Relaxed structures from a DFT study of the intrinsic stacking fault on (111) in a random diamond-cubic Ge0.833Sn0.167 alloy

They can include metastable forms and reference structures, such as a clean host or a free molecule. Learned potentials proposed many of the starting structures, and made any amorphous part.

The alloy (Ge120Sn24), relaxed in r2SCAN:
144
Lattice="12.3676 -7.1404 0 0 14.2808 0 0 -2.3801 20.2268" pbc="T T T"
Ge 10.366 1.249 0.405
Ge 6.169 1.273 0.376
Ge 8.27 4.727 0.383
Sn 4.129 4.753 0.44
Ge 6.17 8.172 0.353
Ge 10.331 8.185 0.444
Ge 2.061 8.375 0.412
Ge 0.015 11.89 0.402
Ge 3.908 11.945 0.359
Sn 8.286 -2.28 0.532
Ge 1.996 1.186 0.456
Ge 0.1 4.831 0.478
Ge 6.184 1.367 2.832
Ge 10.379 -5.887 2.918
Sn 3.986 -2.433 2.948
Ge 10.335 1.218 2.888
Ge 8.172 4.702 2.863
Ge 2.001 8.265 2.92
Ge 0.066 11.862 2.889
Ge 2.034 1.217 2.95
Ge 0.038 4.789 2.966
Sn 6.182 8.232 2.97
Ge 8.438 -2.397 3.116
Ge 4.077 4.725 3.072
Ge 8.269 2.387 3.637
Sn 6.273 -1.087 3.712
Ge 0.008 9.529 3.74
Ge 8.359 -4.773 3.797
Ge 1.94 -1.109 3.846
Ge 10.407 -1.114 3.797
Ge 0.037 2.426 3.763
Ge 4.1 2.363 3.8
Ge 2.046 5.93 3.792
Sn 10.293 5.928 3.806
Ge 3.977 9.394 3.829
Ge 6.17 5.757 3.855
Ge 0.025 9.578 6.24
Ge 8.293 -4.948 6.254
Ge 2.026 -1.196 6.328
Ge 10.379 -1.067 6.265
Ge 0.117 2.321 6.254
Ge 4.087 2.395 6.305
Sn 8.249 2.463 6.275
Ge 2.028 5.924 6.258
Ge 6.16 5.893 6.316
Ge 3.965 9.402 6.275
Ge 10.352 5.946 6.438
Sn 6.177 -1.063 6.451
Ge 4.068 7.066 7.026
Ge 0.051 7.228 7.01
Sn 10.351 -3.567 7.125
Ge 0.036 0.005 7.146
Ge 2.076 3.57 7.093
Ge 8.235 7.023 7.146
Ge 2.046 10.705 7.124
Sn 6.148 -3.734 7.159
Ge 3.97 0.096 7.24
Ge 6.064 3.598 7.21
Ge 10.413 3.615 7.186
Ge 8.399 0.048 7.252
Ge 0.11 -0.018 9.606
Sn 12.345 0.169 9.623
Ge 2.158 3.451 9.589
Ge 8.161 7.052 9.616
Ge 2.075 10.769 9.622
Ge 10.201 -3.526 9.734
Ge 4.113 0.007 9.713
Ge 8.258 0.066 9.708
Ge 6.172 3.528 9.686
Ge 10.291 3.622 9.658
Sn 4.1 7.111 9.659
Ge 6.175 -3.57 9.782
Ge 0.012 11.916 10.38
Sn 10.297 -6.021 10.525
Ge 4.095 -2.358 10.496
Ge 8.207 -2.297 10.479
Ge 2.084 1.161 10.512
Ge 6.173 1.187 10.468
Ge 8.208 4.728 10.488
Ge 6.262 8.337 10.477
Ge 10.205 1.322 10.581
Ge 4.124 4.614 10.562
Sn 0.061 4.707 10.566
Ge 2.073 8.504 10.589
Ge 8.283 -2.206 12.932
Ge 3.989 -2.283 13.003
Ge 6.162 1.232 12.977
Ge 2.025 1.272 13.014
Ge 8.233 4.656 13.024
Sn 12.351 4.737 13.028
Ge 10.302 1.207 13.066
Ge 4.089 4.667 13.072
Sn 6.214 8.19 13.095
Ge 2.044 8.345 13.076
Ge 10.346 -6.056 13.16
Ge 0.142 4.829 13.189
Ge 4.072 0.091 13.735
Ge 8.231 0.084 13.768
Sn 6.189 -3.407 13.89
Ge 0.077 0.059 13.935
Ge 12.36 0.05 13.932
Ge 6.165 3.571 13.895
Ge 8.387 6.946 13.932
Ge 3.978 7.005 13.864
Ge 2.115 10.657 13.945
Sn 10.312 -3.527 13.957
Ge 10.218 3.497 13.953
Ge 2.088 3.555 13.979
Ge 3.968 7.05 16.344
Ge 0.033 -0.01 16.417
Sn 8.293 0.028 16.413
Sn 4.073 0.158 16.378
Ge 6.194 3.659 16.432
Ge 8.396 6.998 16.394
Ge 1.962 10.609 16.433
Ge 6.314 -3.525 16.505
Ge 12.345 -0.011 16.452
Ge 2.015 3.578 16.49
Ge 10.321 3.562 16.466
Ge 10.324 -3.586 16.593
Sn 6.198 8.227 17.108
Ge 10.361 -6.003 17.156
Sn 4.096 -2.439 17.344
Ge 12.364 -2.359 17.318
Ge 10.423 1.252 17.345
Ge 6.209 1.354 17.295
Ge 8.294 4.716 17.302
Ge 4.077 4.752 17.258
Ge 12.355 4.763 17.275
Ge 1.999 8.262 17.254
Ge 8.304 -2.421 17.41
Ge 1.913 1.265 17.353
Ge 6.268 1.202 19.739
Ge 4.073 4.822 19.739
Ge 1.975 8.32 19.739
Sn 10.435 -6.035 19.751
Ge 1.989 1.142 19.825
Ge 10.353 1.221 19.833
Ge 8.26 4.689 19.791
Ge 0.041 4.793 19.812
Ge 0.012 11.838 19.798
Ge 4.075 -2.332 19.942
Ge 8.265 -2.215 19.862
Sn 6.058 8.29 19.855

The alloy (Ge120Sn24), relaxed in r2SCAN:
144
Lattice="12.3676 -7.1404 0 0 14.2808 0 2.0613 1.1901 20.2289" pbc="T T T"
Ge 6.162 8.158 0.342
Ge 10.361 1.246 0.401
Ge 6.167 1.258 0.378
Ge 8.274 4.724 0.377
Ge 12.38 4.743 0.406
Sn 4.119 4.757 0.43
Ge 10.334 8.191 0.441
Ge 2.058 8.376 0.405
Ge 3.901 11.951 0.37
Sn 8.299 -2.279 0.538
Ge 2.004 1.188 0.46
Ge 0.094 4.824 0.476
Ge 6.184 1.358 2.835
Ge 10.333 1.216 2.891
Ge 8.178 4.696 2.861
Ge 12.431 4.716 2.893
Ge 2.001 8.264 2.917
Ge 10.38 8.4 2.911
Ge 12.404 -2.353 2.966
Ge 2.037 1.22 2.954
Sn 6.178 8.224 2.959
Sn 3.98 11.855 2.954
Ge 8.447 -2.393 3.119
Ge 4.074 4.725 3.064
Ge 8.269 2.382 3.65
Sn 6.276 -1.092 3.71
Ge 12.378 2.386 3.745
Ge 12.404 -4.711 3.764
Ge 10.412 -1.109 3.812
Ge 4.103 2.365 3.801
Ge 6.173 5.752 3.848
Ge 2.046 5.93 3.789
Sn 10.294 5.936 3.798
Ge 3.979 9.399 3.817
Ge 8.355 9.511 3.778
Ge 1.934 13.178 3.848
Ge 12.399 2.437 6.249
Ge 8.289 9.34 6.229
Ge 12.48 -4.814 6.254
Ge 10.382 -1.06 6.285
Ge 4.089 2.396 6.307
Sn 8.252 2.449 6.298
Ge 2.031 5.921 6.257
Ge 6.167 5.888 6.309
Ge 3.972 9.409 6.261
Ge 2.021 13.091 6.326
Sn 6.172 -1.064 6.444
Ge 10.354 5.959 6.427
Ge 12.431 0.085 7.03
Ge 4.076 7.071 6.998
Sn 10.338 -3.569 7.12
Ge 2.074 3.563 7.097
Ge 8.234 7.037 7.126
Ge 12.401 7.154 7.148
Ge 2.056 10.71 7.119
Ge 3.965 0.093 7.232
Ge 6.065 3.594 7.22
Ge 10.418 3.629 7.175
Sn 6.153 10.549 7.156
Ge 8.385 0.025 7.286
Sn 12.367 0.159 9.649
Ge 2.15 3.434 9.596
Ge 10.294 3.648 9.641
Sn 4.11 7.125 9.62
Ge 8.162 7.079 9.591
Ge 12.482 7.128 9.609
Ge 2.097 10.779 9.618
Ge 10.176 -3.541 9.729
Ge 4.11 -0.007 9.703
Ge 6.164 3.53 9.7
Ge 8.233 0.028 9.753
Ge 6.183 10.707 9.781
Ge 12.403 4.784 10.371
Ge 2.096 1.137 10.537
Ge 6.141 1.176 10.485
Ge 10.193 1.331 10.499
Ge 4.102 4.644 10.526
Ge 8.203 4.771 10.455
Ge 6.26 8.342 10.476
Sn 10.299 8.254 10.542
Ge 4.121 11.92 10.511
Sn 12.404 -2.468 10.56
Ge 8.201 -2.349 10.579
Ge 2.109 8.518 10.582
Ge 10.288 1.311 12.944
Ge 6.03 1.249 12.993
Ge 4.041 4.739 13.02
Ge 8.205 4.773 12.976
Sn 12.412 4.789 13.018
Ge 4.125 11.949 13.032
Ge 8.261 -2.467 13.077
Ge 2.038 1.201 13.053
Sn 6.218 8.275 13.098
Ge 2.183 8.395 13.066
Ge 12.382 -2.516 13.184
Ge 10.337 8.267 13.187
Ge 6.124 3.627 13.737
Ge 10.209 3.585 13.79
Ge 10.307 -3.662 13.916
Ge 4.048 0.014 13.872
Sn 12.375 0.039 13.915
Sn 8.215 0.05 13.87
Ge 2.096 3.506 13.924
Ge 4.053 7.048 13.94
Ge 6.148 10.787 13.876
Ge 8.356 7.053 14.004
Ge 12.415 7.235 13.994
Ge 2.186 10.69 13.967
Ge 10.428 -3.676 16.385
Ge 4.001 -0.091 16.39
Ge 2.088 3.531 16.413
Sn 10.346 3.602 16.425
Sn 6.137 3.728 16.379
Ge 6.055 10.674 16.352
Ge 8.372 0.038 16.49
Ge 4.044 7.142 16.46
Ge 8.271 7.208 16.497
Ge 12.423 7.16 16.494
Ge 2.074 10.682 16.471
Ge 12.396 -0.003 16.562
Ge 12.422 -2.424 17.128
Sn 8.263 -2.462 17.176
Ge 6.124 8.335 17.214
Sn 6.147 1.124 17.318
Ge 2.068 1.196 17.32
Ge 3.966 4.831 17.336
Ge 12.5 4.823 17.32
Ge 8.267 4.909 17.338
Ge 2.055 8.346 17.333
Ge 10.37 8.306 17.299
Ge 4.07 11.854 17.257
Ge 10.367 1.146 17.392
Sn 12.495 -2.463 19.729
Ge 6.121 8.395 19.707
Ge 4.038 11.899 19.742
Ge 4.045 4.71 19.815
Ge 8.326 4.76 19.769
Ge 12.418 4.787 19.818
Ge 10.33 8.266 19.789
Ge 2.098 8.358 19.822
Ge 2.084 15.409 19.826
Ge 6.133 1.234 19.926
Ge 10.325 1.348 19.851
Sn 8.12 11.864 19.909

The alloy (Ge120Sn24), relaxed in r2SCAN:
144
Lattice="12.3676 -7.1404 0 0 14.2808 0 -2.0613 1.1901 20.2286" pbc="T T T"
Ge 6.172 8.162 0.338
Ge 10.362 1.24 0.408
Ge 6.176 1.265 0.382
Sn 4.126 4.745 0.43
Ge 8.276 4.734 0.378
Ge 10.329 8.185 0.436
Ge 2.057 8.374 0.407
Ge 0.02 11.884 0.402
Ge 3.901 11.94 0.37
Sn 8.294 -2.272 0.546
Ge 2.006 1.189 0.454
Ge 0.099 4.825 0.476
Ge 6.188 1.362 2.839
Ge 10.378 -5.887 2.909
Ge 10.333 1.214 2.892
Ge 8.177 4.704 2.86
Ge 2 8.265 2.917
Ge 0.069 11.859 2.889
Ge 2.038 1.219 2.952
Ge 0.038 4.786 2.964
Sn 6.181 8.229 2.954
Sn 3.98 11.851 2.957
Ge 8.44 -2.391 3.125
Ge 4.076 4.719 3.065
Ge 8.271 2.388 3.644
Sn 6.271 -1.087 3.723
Ge 0.009 9.53 3.741
Ge 8.355 -4.772 3.778
Ge 10.41 -1.112 3.803
Ge 0.036 2.426 3.76
Ge 4.102 2.362 3.811
Ge 6.169 5.759 3.843
Ge 2.046 5.929 3.787
Sn 10.295 5.931 3.801
Ge 3.977 9.398 3.821
Ge 1.935 -1.105 3.855
Ge 8.289 9.333 6.227
Ge 0.029 9.581 6.242
Ge 10.384 -1.065 6.267
Ge 0.113 2.323 6.253
Ge 4.085 2.394 6.32
Sn 8.252 2.451 6.289
Ge 2.029 5.924 6.255
Ge 6.161 5.898 6.302
Ge 3.967 9.411 6.266
Ge 2.019 13.086 6.339
Ge 10.35 5.946 6.432
Sn 6.177 -1.057 6.463
Ge 4.071 7.075 7.002
Ge 0.057 7.23 7.008
Sn 10.339 -3.57 7.106
Ge 0.027 0.009 7.149
Ge 2.07 3.57 7.103
Ge 8.235 7.03 7.129
Sn 6.157 10.547 7.148
Ge 2.05 10.703 7.139
Ge 6.07 3.606 7.203
Ge 10.416 3.615 7.185
Ge 8.408 0.03 7.28
Ge 3.963 0.089 7.257
Ge 0.101 -0.017 9.608
Ge 2.147 3.451 9.605
Sn 4.106 7.126 9.624
Ge 8.169 7.066 9.597
Sn -0.019 7.312 9.619
Ge 2.087 10.758 9.649
Ge 10.176 -3.539 9.709
Ge 4.111 -0.014 9.734
Ge 8.271 0.034 9.745
Ge 6.184 3.542 9.674
Ge 10.298 3.625 9.656
Ge 6.195 10.698 9.769
Ge 6.181 1.188 10.416
Ge 0.017 11.919 10.381
Ge 2.074 1.148 10.525
Ge 4.127 4.644 10.52
Sn 0.015 4.706 10.54
Ge 8.226 4.758 10.474
Ge 6.266 8.334 10.467
Sn 10.291 8.268 10.542
Ge 4.131 11.886 10.519
Ge 8.208 -2.341 10.557
Ge 10.214 1.327 10.587
Ge 2.082 8.481 10.604
Ge 6.191 1.323 12.887
Ge 8.271 -2.456 13.047
Ge 1.916 1.3 13.022
Ge 4.068 4.745 13.011
Ge 8.258 4.752 13.008
Ge 4.138 11.809 13.037
Sn 0.003 11.927 13.028
Ge 10.397 1.253 13.065
Sn 6.213 8.232 13.085
Ge 2.054 8.292 13.096
Ge -0.038 4.796 13.16
Ge 10.3 8.321 13.186
Ge 6.167 3.636 13.744
Sn 4.095 0.066 13.84
Ge 2.025 3.626 13.815
Ge 6.224 -3.555 13.873
Ge 10.311 -3.595 13.932
Sn 8.249 0.034 13.91
Ge 10.224 3.54 13.945
Ge 4.024 7.053 13.936
Ge -0.004 7.165 13.938
Ge 2.122 10.618 13.902
Ge -0.021 0.106 13.965
Ge 8.362 7.037 14.006
Ge 6.317 10.624 16.348
Ge 10.303 -3.589 16.419
Sn 6.24 3.598 16.397
Sn 2.02 3.715 16.437
Ge 1.953 10.644 16.368
Ge -0.106 14.204 16.447
Ge 4.255 0.036 16.467
Ge 10.271 3.543 16.459
Ge 8.297 7.111 16.501
Ge -0.063 7.181 16.462
Ge 4.11 7.212 16.451
Ge 8.27 -0.011 16.558
Ge 8.284 -2.416 17.155
Ge 6.236 8.304 17.239
Ge -0.062 11.836 17.225
Sn 4.151 11.82 17.166
Ge 10.298 -5.94 17.316
Ge 10.293 1.21 17.328
Ge -0.166 4.849 17.32
Ge 4.161 4.916 17.319
Ge 2.006 8.332 17.258
Sn 2.048 1.113 17.357
Ge 6.244 1.146 17.379
Ge 8.362 4.808 17.369
Sn 8.367 -2.461 19.75
Ge 2.004 8.39 19.736
Ge -0.086 11.888 19.723
Ge 10.341 1.217 19.818
Ge 6.204 1.35 19.843
Ge -0.079 4.715 19.803
Ge 4.217 4.765 19.756
Ge 8.292 4.783 19.849
Ge 6.203 8.267 19.752
Ge 10.324 8.271 19.822
Sn 4.001 11.866 19.9
Ge 2.024 1.228 19.952

The alloy (Ge120Sn24), relaxed in r2SCAN:
144
Lattice="12.3676 -7.1404 0 0 14.2808 0 2.0613 1.1901 20.2282" pbc="T T T"
Ge 10.365 1.246 0.404
Ge 6.183 1.26 0.378
Ge 8.263 4.72 0.382
Ge 12.352 4.731 0.42
Sn 4.139 4.752 0.445
Ge 6.158 8.164 0.354
Ge 2.053 8.362 0.408
Ge 3.889 11.95 0.39
Sn 8.308 -2.268 0.524
Ge 1.997 1.186 0.454
Ge 0.112 4.826 0.481
Ge 10.315 8.2 0.453
Ge 6.195 1.359 2.835
Ge 10.335 1.215 2.889
Ge 8.17 4.695 2.867
Ge 12.413 4.708 2.905
Ge 1.996 8.256 2.921
Ge 10.369 8.407 2.923
Ge 12.411 -2.354 2.971
Ge 2.033 1.217 2.951
Sn 6.176 8.229 2.969
Sn 3.977 11.855 2.972
Ge 8.449 -2.386 3.109
Ge 4.082 4.722 3.077
Sn 6.278 -1.09 3.716
Ge 8.273 2.38 3.654
Ge 12.403 -4.714 3.768
Ge 10.413 -1.11 3.806
Ge 4.105 2.357 3.799
Ge 12.37 2.378 3.752
Ge 2.05 5.924 3.798
Sn 10.281 5.938 3.806
Ge 3.97 9.396 3.824
Ge 8.349 9.52 3.79
Ge 6.172 5.757 3.859
Ge 1.922 13.173 3.851
Ge 8.284 9.348 6.243
Ge 12.486 -4.818 6.261
Ge 10.385 -1.064 6.276
Ge 4.095 2.389 6.306
Sn 8.255 2.447 6.3
Ge 12.386 2.43 6.252
Ge 2.033 5.918 6.264
Ge 6.162 5.899 6.318
Ge 3.96 9.408 6.269
Ge 2.016 13.085 6.333
Ge 10.343 5.96 6.436
Sn 6.184 -1.06 6.454
Ge 12.428 0.078 7.028
Ge 4.07 7.076 7.016
Sn 10.349 -3.565 7.12
Ge 2.087 3.56 7.102
Ge 8.23 7.046 7.143
Ge 2.037 10.702 7.123
Ge 3.972 0.087 7.24
Ge 6.073 3.601 7.209
Ge 10.412 3.631 7.187
Ge 12.397 7.148 7.153
Sn 6.142 10.554 7.161
Ge 8.404 0.026 7.296
Sn 12.361 0.144 9.643
Ge 2.181 3.432 9.601
Sn 4.099 7.134 9.64
Ge 8.157 7.09 9.611
Ge 12.474 7.119 9.613
Ge 2.061 10.763 9.62
Ge 10.201 -3.529 9.727
Ge 4.118 -0.012 9.716
Ge 6.185 3.539 9.683
Ge 10.284 3.649 9.656
Ge 8.263 0.033 9.767
Ge 6.171 10.716 9.785
Ge 12.377 4.778 10.397
Ge 2.095 1.125 10.519
Ge 6.172 1.189 10.456
Ge 10.222 1.339 10.536
Ge 4.144 4.65 10.529
Ge 8.201 4.782 10.482
Sn 10.301 8.272 10.532
Ge 6.246 8.358 10.482
Ge 4.081 11.901 10.496
Sn 12.44 -2.474 10.561
Ge 8.209 -2.353 10.56
Ge 2.074 8.504 10.603
Ge 6.184 1.3 12.928
Ge 8.276 -2.484 13.024
Ge 2.076 1.187 13.004
Ge 10.314 1.323 12.979
Ge 4.122 4.734 13.006
Ge 8.218 4.807 12.997
Sn 12.355 4.797 13.037
Ge 3.972 11.865 12.98
Ge 2.02 8.326 13.077
Sn 6.162 8.29 13.087
Ge 12.533 -2.473 13.169
Ge 10.349 8.323 13.157
Ge 4.095 2.398 13.73
Ge 8.255 2.449 13.715
Sn 6.13 -1.194 13.818
Ge 12.431 -4.831 13.942
Sn 10.371 -1.148 13.854
Ge 12.363 2.325 13.947
Ge 6.15 5.804 13.932
Ge 2.15 5.955 13.878
Ge 8.339 9.496 13.929
Ge 3.988 9.564 13.921
Ge 2.109 13.175 13.927
Ge 10.198 5.994 13.951
Sn 8.379 2.432 16.35
Ge 12.339 -4.802 16.432
Ge 6.035 -1.317 16.436
Sn 3.961 2.445 16.365
Ge 2.11 6.018 16.384
Ge 6.161 5.963 16.449
Ge 10.32 5.972 16.448
Ge 8.274 9.383 16.398
Ge 4.084 9.521 16.419
Ge 2.019 13.084 16.44
Ge 10.462 -1.115 16.479
Ge 12.443 2.392 16.458
Ge 12.475 -2.403 17.108
Sn 8.285 -2.413 17.19
Ge 6.155 8.347 17.196
Ge 1.917 1.12 17.349
Sn 6.159 1.113 17.348
Ge 10.49 1.202 17.338
Ge 12.358 4.752 17.263
Ge 4.093 4.886 17.32
Ge 8.261 4.896 17.276
Ge 2.084 8.339 17.279
Ge 10.321 8.307 17.275
Ge 4.017 11.844 17.281
Sn 12.517 -2.452 19.726
Ge 8.33 4.755 19.739
Ge 6.126 8.387 19.711
Ge 10.346 1.36 19.824
Ge 4.067 4.718 19.817
Ge 12.391 4.779 19.799
Ge 2.093 8.349 19.801
Ge 10.317 8.263 19.789
Ge 4.016 11.89 19.773
Sn 8.114 11.873 19.931
Ge 2.051 15.396 19.856
Ge 6.145 1.233 19.957

The alloy (Ge120Sn24), relaxed in r2SCAN:
144
Lattice="12.3676 -7.1404 0 0 14.2808 0 -2.0613 1.1901 20.2294" pbc="T T T"
Ge 6.168 8.17 0.346
Ge 10.365 1.246 0.404
Ge 6.171 1.259 0.369
Sn 4.144 4.741 0.446
Ge 8.255 4.733 0.391
Ge 10.319 8.189 0.441
Ge 2.067 8.378 0.417
Ge 0.007 11.887 0.405
Ge 3.885 11.947 0.374
Ge 2.007 1.177 0.468
Ge 0.133 4.811 0.479
Sn 8.283 -2.274 0.551
Ge 6.186 1.359 2.827
Ge 10.375 -5.885 2.915
Ge 10.336 1.215 2.889
Ge 8.166 4.704 2.872
Ge 2.006 8.266 2.926
Ge 0.064 11.856 2.894
Ge 2.039 1.211 2.961
Ge 0.056 4.778 2.967
Sn 6.183 8.233 2.963
Sn 3.977 11.855 2.96
Ge 8.44 -2.391 3.129
Ge 4.085 4.718 3.078
Ge 8.268 2.382 3.641
Sn 6.273 -1.086 3.72
Ge 0.01 9.525 3.748
Ge 8.358 -4.769 3.792
Ge 10.42 -1.116 3.793
Ge 0.041 2.42 3.768
Ge 4.108 2.356 3.808
Ge 2.056 5.928 3.796
Sn 10.292 5.932 3.803
Ge 3.98 9.4 3.828
Ge 1.932 -1.11 3.864
Ge 6.17 5.764 3.86
Ge 8.29 9.342 6.244
Ge 10.388 -1.068 6.261
Ge 0.122 2.319 6.26
Ge 4.095 2.389 6.314
Sn 8.248 2.447 6.287
Ge 2.034 5.921 6.265
Ge 6.161 5.903 6.317
Ge 3.964 9.411 6.273
Ge 0.024 9.576 6.251
Ge 2.019 13.084 6.347
Ge 10.351 5.955 6.435
Sn 6.175 -1.057 6.457
Ge 4.069 7.078 7.021
Ge 0.055 7.222 7.02
Sn 10.351 -3.567 7.112
Ge 2.086 3.563 7.102
Ge 8.234 7.039 7.138
Ge 2.042 10.702 7.141
Ge 0.03 0.009 7.164
Ge 6.068 3.607 7.208
Ge 10.405 3.623 7.176
Sn 6.146 10.555 7.156
Ge 8.405 0.025 7.275
Ge 3.966 0.089 7.259
Ge 0.102 -0.018 9.626
Ge 2.176 3.44 9.602
Ge 10.27 3.636 9.642
Sn 4.098 7.134 9.647
Ge 8.159 7.081 9.605
Sn -0.022 7.294 9.634
Ge 2.065 10.763 9.647
Ge 10.198 -3.533 9.717
Ge 4.11 -0.009 9.736
Ge 8.262 0.029 9.742
Ge 6.175 3.546 9.681
Ge 6.17 10.716 9.777
Ge 6.18 1.191 10.429
Ge -0.011 11.911 10.381
Ge 8.211 -2.353 10.537
Ge 2.089 1.142 10.541
Ge 10.203 1.333 10.546
Sn 0.065 4.677 10.545
Ge 4.136 4.654 10.547
Ge 8.199 4.773 10.478
Sn 10.292 8.273 10.539
Ge 6.256 8.358 10.468
Ge 4.096 11.903 10.529
Ge 2.065 8.491 10.607
Ge 6.207 1.308 12.889
Ge 8.282 -2.481 12.994
Ge 2.068 1.212 13.033
Ge 10.291 1.309 12.995
Ge 4.117 4.733 13.034
Ge 8.219 4.798 12.994
Sn -0.053 11.925 13.011
Ge 4.001 11.868 13.027
Ge 0.152 4.679 13.148
Ge 2.007 8.3 13.08
Sn 6.183 8.287 13.068
Ge 10.329 -5.946 13.167
Ge 4.139 2.385 13.725
Sn 6.187 -1.154 13.836
Ge 8.245 2.45 13.758
Ge 8.328 -4.752 13.946
Sn 10.362 -1.164 13.874
Ge 2.072 -1.115 13.853
Ge 0.026 2.347 13.948
Ge 6.165 5.808 13.92
Ge 2.124 5.931 13.922
Ge -0.024 9.452 13.924
Ge 3.995 9.519 13.891
Ge 10.175 6.002 13.957
Ge 1.914 13.014 16.319
Ge 8.246 -4.746 16.429
Ge -0.153 2.442 16.428
Sn 4.205 2.415 16.359
Sn 8.323 2.413 16.42
Ge 2.057 5.959 16.448
Ge 6.22 5.984 16.427
Ge 4.115 9.376 16.368
Ge 0.007 9.473 16.424
Ge 6.313 -1.15 16.469
Ge 10.368 -1.178 16.509
Ge 10.256 5.988 16.459
Ge 8.327 -2.388 17.174
Ge 2.05 8.322 17.242
Ge 6.206 8.334 17.219
Ge -0.091 11.843 17.206
Sn 4.118 11.864 17.152
Ge 10.43 1.135 17.349
Sn 1.924 1.156 17.311
Ge 0.001 4.754 17.292
Ge 4.163 4.895 17.26
Ge 10.256 8.35 17.3
Ge 6.256 1.135 17.376
Ge 8.24 4.879 17.353
Ge 4.216 4.754 19.729
Ge 2.01 8.383 19.741
Ge -0.096 11.893 19.724
Sn 8.377 -2.447 19.776
Ge 6.21 1.347 19.85
Ge -0.035 4.687 19.804
Ge -2.007 8.349 19.843
Ge 6.193 8.264 19.754
Ge 10.315 8.275 19.827
Ge 2.013 1.226 19.931
Ge 8.268 4.801 19.854
Sn 3.982 11.873 19.9

The alloy (Ge120Sn24), relaxed in r2SCAN:
144
Lattice="12.3676 -7.1404 0 0 14.2808 0 0 -2.3801 20.2307" pbc="T T T"
Ge 6.173 1.241 0.403
Ge 10.371 1.232 0.41
Sn 4.134 4.738 0.426
Ge 8.268 4.725 0.388
Ge 6.163 8.193 0.367
Ge 10.328 8.204 0.438
Ge 2.058 8.377 0.421
Ge 0.011 11.891 0.414
Ge 3.905 11.95 0.355
Sn 8.284 -2.278 0.523
Ge 1.996 1.167 0.468
Ge 0.111 4.816 0.483
Ge 10.381 -5.876 2.913
Sn 3.985 -2.424 2.946
Ge 10.337 1.209 2.892
Ge 6.188 1.345 2.852
Ge 8.17 4.702 2.869
Ge 1.997 8.266 2.928
Ge 0.063 11.863 2.901
Ge 2.036 1.207 2.96
Ge 0.045 4.782 2.971
Sn 6.177 8.248 2.977
Ge 8.44 -2.393 3.107
Ge 4.081 4.72 3.064
Ge 8.27 2.382 3.644
Sn 6.277 -1.098 3.732
Ge 0.005 9.529 3.749
Ge 8.36 -4.763 3.792
Ge 10.41 -1.117 3.798
Ge 0.042 2.424 3.768
Ge 4.104 2.359 3.802
Ge 2.053 5.929 3.793
Sn 10.289 5.939 3.805
Ge 3.97 9.407 3.831
Ge 1.938 -1.111 3.861
Ge 6.168 5.768 3.851
Ge 8.29 -4.935 6.245
Ge 0.024 9.577 6.248
Ge 2.023 -1.198 6.342
Ge 10.38 -1.069 6.264
Ge 0.121 2.319 6.257
Ge 4.091 2.392 6.307
Sn 8.252 2.452 6.288
Ge 2.035 5.92 6.262
Ge 6.16 5.902 6.314
Ge 3.961 9.412 6.276
Ge 10.347 5.957 6.438
Sn 6.181 -1.066 6.466
Ge 4.071 7.076 7.026
Ge 0.053 7.219 7.009
Sn 10.353 -3.57 7.114
Ge 2.082 3.561 7.1
Ge 8.231 7.042 7.145
Ge 2.042 10.701 7.14
Sn 6.144 -3.735 7.17
Ge 0.032 0.006 7.157
Ge 3.972 0.088 7.245
Ge 6.068 3.601 7.204
Ge 10.411 3.622 7.182
Ge 8.403 0.031 7.278
Ge 0.105 -0.023 9.619
Sn 12.345 0.144 9.621
Ge 2.167 3.434 9.598
Ge 10.283 3.629 9.649
Ge 8.159 7.083 9.616
Ge 2.069 10.761 9.641
Ge 10.2 -3.54 9.716
Ge 4.116 -0.009 9.718
Ge 8.259 0.039 9.743
Ge 6.174 3.535 9.679
Sn 4.103 7.129 9.657
Ge 6.169 -3.571 9.793
Ge 0.003 11.911 10.386
Ge 4.091 -2.367 10.521
Ge 8.214 -2.341 10.515
Ge 2.095 1.132 10.522
Ge 6.173 1.186 10.451
Ge 4.129 4.638 10.538
Ge 8.203 4.765 10.46
Ge 6.256 8.354 10.507
Sn 10.301 -6.011 10.55
Ge 10.211 1.323 10.553
Sn 0.058 4.677 10.55
Ge 2.058 8.488 10.593
Ge 6.192 1.293 12.924
Ge 8.289 -2.452 12.961
Ge 3.985 -2.387 13.017
Ge 2.083 1.206 13.006
Ge 10.295 1.297 13.007
Ge 4.104 4.712 13.018
Ge 8.221 4.782 12.962
Sn 12.336 4.79 13.018
Ge 1.989 8.308 13.061
Sn 6.176 8.3 13.12
Ge 10.353 -5.94 13.182
Ge 0.144 4.688 13.155
Ge 8.245 2.44 13.742
Ge 4.119 2.375 13.767
Ge 8.356 -4.7 13.919
Sn 6.185 -1.185 13.856
Sn 10.353 -1.17 13.924
Ge 2.076 -1.09 13.902
Ge 0.082 2.348 13.938
Ge 12.337 2.32 13.936
Ge 6.159 5.772 13.875
Ge 2.126 5.939 13.897
Ge 10.176 5.984 13.926
Ge 3.949 9.562 13.865
Ge 3.965 9.495 16.332
Ge 8.379 -4.626 16.39
Ge 1.913 -1.134 16.397
Sn 4.069 2.33 16.427
Ge 0.013 2.395 16.423
Sn 8.315 2.378 16.395
Ge 12.363 2.367 16.444
Ge 6.193 5.824 16.368
Ge 2.06 5.964 16.413
Ge 10.265 5.962 16.417
Ge 6.31 -1.195 16.496
Ge 10.39 -1.181 16.578
Ge 10.348 -5.93 17.109
Sn 6.198 8.348 17.07
Ge 2.006 8.308 17.242
Sn 4.075 -2.347 17.293
Ge 8.341 -2.33 17.347
Ge 1.902 1.134 17.337
Ge 6.225 1.106 17.315
Ge 0.056 4.735 17.295
Ge 12.308 4.744 17.256
Ge 4.103 4.841 17.277
Ge 8.256 4.835 17.321
Ge 10.433 1.152 17.368
Sn 10.437 -6.01 19.726
Ge 1.969 8.326 19.747
Ge 8.271 -2.219 19.839
Ge 1.99 1.11 19.83
Ge 6.281 1.154 19.769
Ge 8.25 4.71 19.817
Ge 0.056 4.771 19.815
Ge 4.073 4.831 19.765
Sn 6.053 8.307 19.836
Ge 0.002 11.838 19.803
Ge 4.074 -2.333 19.925
Ge 10.354 1.211 19.864
